Relaxed surfaces of BaGe (P212121)

Miller indices refer to the conventional cell with roughly a = 6.8 Å, b = 6.6 Å, c = 11.8 Å. A slab's termination, or an adsorbate's site, needn't be the most stable one. Unless it was free, the lattice is the bulk crystal's, which may come from another functional.

A (101) slab (16 Ba and 16 Ge atoms), relaxed in r2SCAN:
32
Lattice="6.6232 0 0 0 13.5402 0 0 0 26.5305" pbc="T T F"
Ba 4.693 7.548 7.993
Ba 3.587 2.864 8.584
Ba 5.526 12.725 8.77
Ge 1.219 7.427 8.905
Ge 0.403 2.018 9.218
Ge 2.157 0.019 9.4
Ba 2.636 10.262 9.815
Ge 6.067 9.403 10.225
Ge 2.947 6.182 10.441
Ba 6.211 5.178 10.838
Ge 5.449 1.943 11.26
Ge 3.813 13.446 11.566
Ge 4.421 8.006 11.667
Ba 2.215 2.82 11.995
Ba 0.53 12.673 12.214
Ba 1.109 8.02 12.81
Ba 4.42 10.643 13.721
Ba 3.842 5.989 14.317
Ba 5.527 2.302 14.536
Ge 1.109 10.657 14.864
Ge 0.502 5.217 14.964
Ge 2.138 3.179 15.271
Ba 2.899 13.484 15.693
Ge 6.258 12.48 16.089
Ge 2.755 9.26 16.306
Ba 5.947 8.4 16.715
Ge 5.469 5.103 17.131
Ge 3.714 3.104 17.312
Ge 4.53 11.235 17.626
Ba 2.214 5.938 17.76
Ba 0.275 2.258 17.947
Ba 1.381 11.114 18.537

A (001) slab (8 Ba and 8 Ge atoms), relaxed in r2SCAN:
16
Lattice="6.6232 0 0 0 6.6804 0 0 0 26.7265" pbc="T T F"
Ba 4.077 2.616 8.102
Ge 0.61 2.706 8.997
Ba 1.95 5.725 9.482
Ge 5.511 4.66 10.037
Ge 2.297 2.067 10.814
Ba 5.516 1.016 11.358
Ge 3.771 4.001 11.883
Ba 0.519 3.929 12.914
Ba 2.793 0.589 13.812
Ge 6.164 0.661 14.843
Ba 4.419 4.356 15.368
Ge 1.015 5.408 15.913
Ge 4.424 1.32 16.689
Ba 1.362 2.385 17.244
Ge 2.701 6.046 17.73
Ba 5.857 5.956 18.624

A (100) slab (16 Ba and 16 Ge atoms), relaxed in r2SCAN:
32
Lattice="6.6232 0 0 0 11.7775 0 0 0 27.9721" pbc="T T F"
Ba 2.603 11.319 7.798
Ba 5.584 2.21 8.332
Ge 5.882 10.568 8.375
Ge 4.397 8.654 8.662
Ge 2.265 2.584 9.301
Ba 0.965 7.883 9.478
Ba 3.956 5.462 9.875
Ge 0.563 4.44 10.106
Ge 3.878 1.551 11.16
Ba 0.604 0.491 11.317
Ba 4.412 9.825 11.698
Ge 5.584 3.388 11.91
Ge 1.104 9.193 12.67
Ba 2.272 3.889 12.971
Ba 6.088 6.401 13.304
Ge 2.846 7.386 13.407
Ge 6.158 10.28 14.565
Ba 2.777 11.265 14.668
Ba 5.584 2 15.001
Ge 4.416 8.473 15.302
Ge 2.272 2.5 16.062
Ba 1.1 7.842 16.274
Ba 3.915 5.398 16.655
Ge 0.567 4.337 16.812
Ge 3.874 1.449 17.866
Ba 0.644 0.426 18.097
Ba 4.276 9.783 18.494
Ge 5.576 3.305 18.671
Ge 1.086 9.012 19.31
Ba 2.273 3.679 19.64
Ge 2.571 7.098 19.597
Ba 5.914 6.347 20.174

A (102) slab (24 Ba and 24 Ge atoms), relaxed in r2SCAN:
48
Lattice="6.6232 0 0 0 17.8107 0 0 0 29.2242" pbc="T T F"
Ba 3.654 0.697 8.059
Ge 0.418 0.069 8.861
Ge 3.09 4.271 8.949
Ba 6.338 3.458 8.96
Ge 4.466 6.254 9.106
Ba 5.505 15.05 9.266
Ge 2.151 16.031 9.606
Ba 1.18 6.908 10.112
Ba 4.425 9.602 10.119
Ge 5.502 0.691 10.861
Ba 2.578 12.978 10.945
Ge 0.987 10.096 11.146
Ba 2.204 1.826 11.236
Ge 5.978 12.275 11.598
Ge 3.767 16.661 11.674
Ba 3.989 5.411 12.259
Ba 0.482 16.07 12.514
Ge 0.663 4.899 13.046
Ge 2.762 9.463 13.018
Ge 4.289 11.579 13.459
Ba 6.046 8.746 13.785
Ba 5.63 2.1 13.888
Ge 2.382 3.247 14.176
Ba 0.998 11.99 14.581
Ba 4.309 14.726 14.643
Ge 5.693 5.658 15.049
Ba 2.319 6.806 15.336
Ba 2.735 0.16 15.439
Ge 0.977 15.137 15.765
Ge 3.975 4.007 16.178
Ge 6.073 17.253 16.206
Ba 3.794 10.646 16.71
Ba 0.677 3.495 16.965
Ge 0.456 10.055 17.55
Ge 2.667 14.441 17.626
Ba 5.516 7.079 17.988
Ge 4.298 16.62 18.078
Ba 5.89 13.738 18.279
Ge 2.19 8.215 18.363
Ba 4.491 1.997 19.112
Ba 1.113 17.113 19.105
Ge 5.463 10.685 19.618
Ba 2.194 11.666 19.958
Ge 1.154 2.651 20.118
Ge 6.402 4.635 20.275
Ba 3.026 5.447 20.265
Ge 3.73 8.836 20.363
Ba 0.342 8.209 21.165
